Relaxed structures: P6/mmm NbB2(0001) on P6/mmm TaB2(0001)

1 cell of NbB2(0001) on 1 of TaB2(0001), with [2-1-10] along [11-20]; the film is strained by −0.5% and −0.5% in the plane and +0.6% along its normal. The learned potential PET-MAD placed the film on the substrate, for up to three pairs of terminations. DFT then relaxed up to 6 Å on each side of the interface, with the rest of the substrate held and the rest of the film rigid, and the same atoms of each slab alone.

The interface (16 B, 4 Nb and 4 Ta atoms), relaxed in r2SCAN+rVV10:
24
Lattice="3.082 0 0 -1.541 2.6691 0 0 0 38.4" pbc="T T F"
Ta 1.539 2.668 6.798
B 1.54 0.89 8.351
B -0.002 1.778 8.351
Ta 1.541 2.668 10.016
B 1.541 0.89 11.672
B 0 1.779 11.672
Ta 0 0 13.328
B 1.542 0.889 14.986
B -0.001 1.78 14.986
Ta 0 0 16.64
B 1.543 0.889 18.278
B -0.002 1.781 18.278
Nb 0 0 19.938
B 1.543 0.889 21.615
B -0.002 1.781 21.615
Nb 0 0 23.289
B 1.541 0.89 24.952
B 0 1.78 24.952
Nb 0 0.001 26.622
B 1.54 0.889 28.285
B 0 1.778 28.285
Nb 1.54 2.666 29.962
B 1.54 0.886 31.602
B -0.001 1.777 31.602

The slab of P6/mmm TaB2(0001) alone (8 B and 4 Ta atoms), relaxed in r2SCAN+rVV10:
12
Lattice="3.082 0 0 -1.541 2.6691 0 0 0 25.6" pbc="T T F"
Ta 1.539 2.668 7.078
B 1.54 0.89 8.63
B -0.002 1.778 8.63
Ta 1.541 2.668 10.296
B 1.541 0.89 11.952
B 0 1.779 11.952
Ta 0 0 13.607
B 1.538 0.892 15.258
B 0.003 1.778 15.258
Ta 0 0 16.865
B 1.539 0.891 18.525
B 0.001 1.779 18.525

The strained slab of P6/mmm NbB2(0001) alone (8 B and 4 Nb atoms), relaxed in r2SCAN+rVV10:
12
Lattice="3.082 0 0 -1.541 2.6691 0 0 0 25.6" pbc="T T F"
Nb 0.001 0 7.064
B 1.541 0.89 8.562
B 0.001 1.779 8.562
Nb 0.001 0 10.244
B 1.541 0.89 11.914
B 0 1.78 11.914
Nb 0 0 13.584
B 1.54 0.889 15.247
B 0 1.778 15.247
Nb 1.54 2.666 16.923
B 1.54 0.886 18.563
B 0 1.776 18.563

The interface (16 B, 4 Nb and 4 Ta atoms), relaxed in r2SCAN+rVV10:
24
Lattice="3.082 0 0 -1.541 2.6691 0 0 0 38.4" pbc="T T F"
B 1.542 0.887 6.501
B 0.002 1.778 6.501
Ta 1.541 2.667 8.13
B 1.54 0.89 9.766
B 0 1.779 9.766
Ta 0 0 11.407
B 1.541 0.89 13.062
B 0 1.779 13.062
Ta 3.077 0.003 14.703
B 1.538 0.892 16.357
B -0.005 1.783 16.389
Ta 3.075 0.004 17.941
Nb 1.56 0.881 20.376
B 0.019 1.771 21.938
B -1.526 2.663 21.963
Nb 1.559 0.882 23.641
B 0.014 1.774 25.296
B -1.527 2.664 25.296
Nb 1.555 0.884 26.966
B 0.013 1.772 28.629
B -1.527 2.662 28.629
Nb 1.554 0.881 30.305
B 0.013 1.769 31.945
B -1.527 2.66 31.945

The interface (16 B, 4 Nb and 4 Ta atoms), relaxed in r2SCAN+rVV10:
24
Lattice="3.082 0 0 -1.541 2.6691 0 0 0 38.4" pbc="T T F"
B 1.542 0.887 6.845
B 0.002 1.778 6.846
Ta 1.541 2.667 8.474
B 1.54 0.89 10.11
B 0 1.779 10.11
Ta 0 0 11.752
B 1.541 0.89 13.407
B 0 1.779 13.407
Ta 0 0 15.057
B 1.544 0.888 16.717
B -0.003 1.781 16.717
Ta 0 0 18.381
B 1.543 0.889 20.011
B -0.001 1.781 20.011
Nb 0.001 0 21.666
B 1.543 0.89 23.34
B 0 1.78 23.34
Nb 0.001 0 25.019
B 1.542 0.89 26.689
B 0.001 1.779 26.689
Nb 0.002 0.001 28.334
B 1.542 0.891 30.067
B 0.001 1.779 30.066
Nb 0.003 0.001 31.566

The strained slab of P6/mmm NbB2(0001) alone (8 B and 4 Nb atoms), relaxed in r2SCAN+rVV10:
12
Lattice="3.082 0 0 -1.541 2.6691 0 0 0 25.6" pbc="T T F"
B 1.542 0.891 7.055
B 0.002 1.78 7.054
Nb 0.002 0.001 8.721
B 1.541 0.892 10.344
B 0.003 1.78 10.344
Nb 0.002 0.001 12.017
B 1.543 0.891 13.687
B 0.002 1.781 13.687
Nb 0.003 0.002 15.332
B 1.543 0.892 17.065
B 0.002 1.78 17.064
Nb 0.004 0.002 18.564
